Relaxed structures from a DFT study of the reaction PH3(g) → PH2* + H* (dissociative adsorption) at two neighbouring top atoms (bare Si and bare Si) on otherwise H-covered Si(111)

They can include metastable forms and reference structures, such as a clean host or a free molecule. Learned potentials proposed many of the starting structures, and made any amorphous part.

A slab (H19PSi72), relaxed in r2SCAN+rVV10 with the first 27 atoms held:
92
Lattice="11.5311 0 0 -5.7655 9.9862 0 0 0 27.5" pbc="T T F"
H 0 0 6
H 3.844 0 6
H 7.687 0 6
H -1.922 3.329 6
H 1.922 3.329 6
H 5.765 3.329 6
H -3.844 6.657 6
H 0 6.657 6
H 3.844 6.657 6
Si 0 0 7.49
Si 3.844 0 7.49
Si 7.687 0 7.49
Si -1.922 3.329 7.49
Si 1.922 3.329 7.49
Si 5.765 3.329 7.49
Si -3.844 6.657 7.49
Si 0 6.657 7.49
Si 3.844 6.657 7.49
Si 0 2.219 8.275
Si 3.844 2.219 8.275
Si 7.687 2.219 8.275
Si -1.922 5.548 8.275
Si 1.922 5.548 8.275
Si 5.766 5.548 8.275
Si -3.844 8.877 8.275
Si 0 8.877 8.275
Si 3.844 8.877 8.275
Si 0.001 2.22 10.624
Si 3.845 2.22 10.625
Si 7.687 2.219 10.624
Si -1.922 5.549 10.623
Si 1.923 5.549 10.624
Si 5.765 5.55 10.622
Si -3.844 8.873 10.625
Si 0.001 8.875 10.626
Si 3.843 8.874 10.625
Si 1.923 1.107 11.406
Si 5.767 1.109 11.411
Si 9.61 1.108 11.406
Si 0 4.44 11.406
Si 3.848 4.441 11.409
Si 7.686 4.439 11.406
Si -1.92 7.765 11.414
Si 1.923 7.765 11.417
Si 5.764 7.766 11.415
Si 1.93 1.112 13.758
Si 5.768 1.11 13.765
Si 9.604 1.105 13.76
Si 7.678 4.444 13.759
Si 0.01 4.451 13.757
Si 3.849 4.452 13.761
Si -1.91 7.757 13.767
Si 1.925 7.754 13.771
Si 5.753 7.751 13.772
Si -1.92 3.334 14.515
Si 1.931 3.334 14.533
Si -3.841 6.662 14.549
Si -5.76 9.981 14.524
Si -1.919 9.979 14.539
Si 1.921 9.977 14.55
Si 5.763 3.328 14.555
Si 0.007 6.656 14.582
Si 3.836 6.654 14.601
Si 5.759 3.34 16.913
Si 9.568 3.361 16.869
Si 1.977 3.486 16.881
Si 0.109 6.597 16.938
Si 7.68 6.643 16.903
Si 5.762 9.932 16.88
Si -1.903 9.983 16.888
Si 1.918 9.971 16.903
Si 3.743 6.588 16.966
Si 0.042 2.245 17.39
Si 3.82 2.222 17.637
Si -1.888 5.579 17.646
Si -3.821 8.871 17.648
Si 7.68 2.205 17.654
Si 5.74 5.562 17.673
Si 0.003 8.838 17.657
Si 3.829 8.84 17.663
Si 1.91 5.536 18.059
H 3.812 2.216 19.138
H -1.923 5.522 19.146
H -3.845 8.895 19.149
H 7.722 2.222 19.154
H 5.787 5.538 19.17
H -0.001 8.883 19.155
H 3.854 8.909 19.162
P 0.065 2.375 19.679
H -0.308 3.62 20.213
H 1.31 2.14 20.29
H -0.782 1.479 20.36

A slab (H19PSi72), relaxed in r2SCAN+rVV10 with the first 27 atoms held:
92
Lattice="11.5311 0 0 -5.7655 9.9862 0 0 0 27.5" pbc="T T F"
H 0 0 6
H 3.844 0 6
H 7.687 0 6
H -1.922 3.329 6
H 1.922 3.329 6
H 5.765 3.329 6
H -3.844 6.657 6
H 0 6.657 6
H 3.844 6.657 6
Si 0 0 7.49
Si 3.844 0 7.49
Si 7.687 0 7.49
Si -1.922 3.329 7.49
Si 1.922 3.329 7.49
Si 5.765 3.329 7.49
Si -3.844 6.657 7.49
Si 0 6.657 7.49
Si 3.844 6.657 7.49
Si 0 2.219 8.275
Si 3.844 2.219 8.275
Si 7.687 2.219 8.275
Si -1.922 5.548 8.275
Si 1.922 5.548 8.275
Si 5.766 5.548 8.275
Si -3.844 8.877 8.275
Si 0 8.877 8.275
Si 3.844 8.877 8.275
Si 0.001 2.22 10.624
Si 3.845 2.22 10.625
Si 7.687 2.219 10.624
Si -1.921 5.549 10.623
Si 1.923 5.549 10.624
Si 5.765 5.549 10.622
Si -3.843 8.874 10.625
Si 0.001 8.875 10.626
Si 3.843 8.874 10.625
Si 1.923 1.107 11.407
Si 5.767 1.109 11.411
Si 9.61 1.108 11.406
Si 0.001 4.44 11.407
Si 3.847 4.44 11.41
Si 7.686 4.439 11.406
Si -1.921 7.766 11.413
Si 1.923 7.765 11.417
Si 5.765 7.766 11.414
Si 1.93 1.113 13.759
Si 5.768 1.11 13.764
Si 9.604 1.105 13.759
Si 7.678 4.444 13.759
Si 0.01 4.451 13.758
Si 3.848 4.451 13.762
Si 5.753 7.75 13.77
Si -1.91 7.758 13.767
Si 1.924 7.754 13.771
Si -1.921 3.334 14.515
Si 1.93 3.334 14.539
Si -3.841 6.662 14.549
Si -5.761 9.98 14.521
Si -1.919 9.979 14.539
Si 1.921 9.977 14.549
Si 5.762 3.328 14.555
Si 0.007 6.656 14.583
Si 3.837 6.654 14.599
Si 5.76 3.34 16.913
Si 9.568 3.362 16.869
Si 1.978 3.487 16.889
Si 0.111 6.598 16.939
Si 7.681 6.643 16.902
Si 5.761 9.93 16.876
Si -1.903 9.984 16.888
Si 1.918 9.971 16.902
Si 3.743 6.588 16.963
Si 0.04 2.242 17.388
Si 3.822 2.222 17.639
Si -1.887 5.579 17.648
Si -3.821 8.872 17.647
Si 7.681 2.206 17.654
Si 5.741 5.563 17.673
Si 0.002 8.839 17.657
Si 3.829 8.839 17.661
Si 1.913 5.542 18.062
H 3.817 2.214 19.14
H -1.922 5.52 19.147
H -3.845 8.894 19.147
H 7.719 2.222 19.154
H 5.786 5.54 19.169
H -0.001 8.884 19.155
H 3.855 8.908 19.16
P 0.05 2.35 19.673
H -0.066 3.649 20.198
H 10.565 1.64 20.341
H 1.214 1.87 20.301
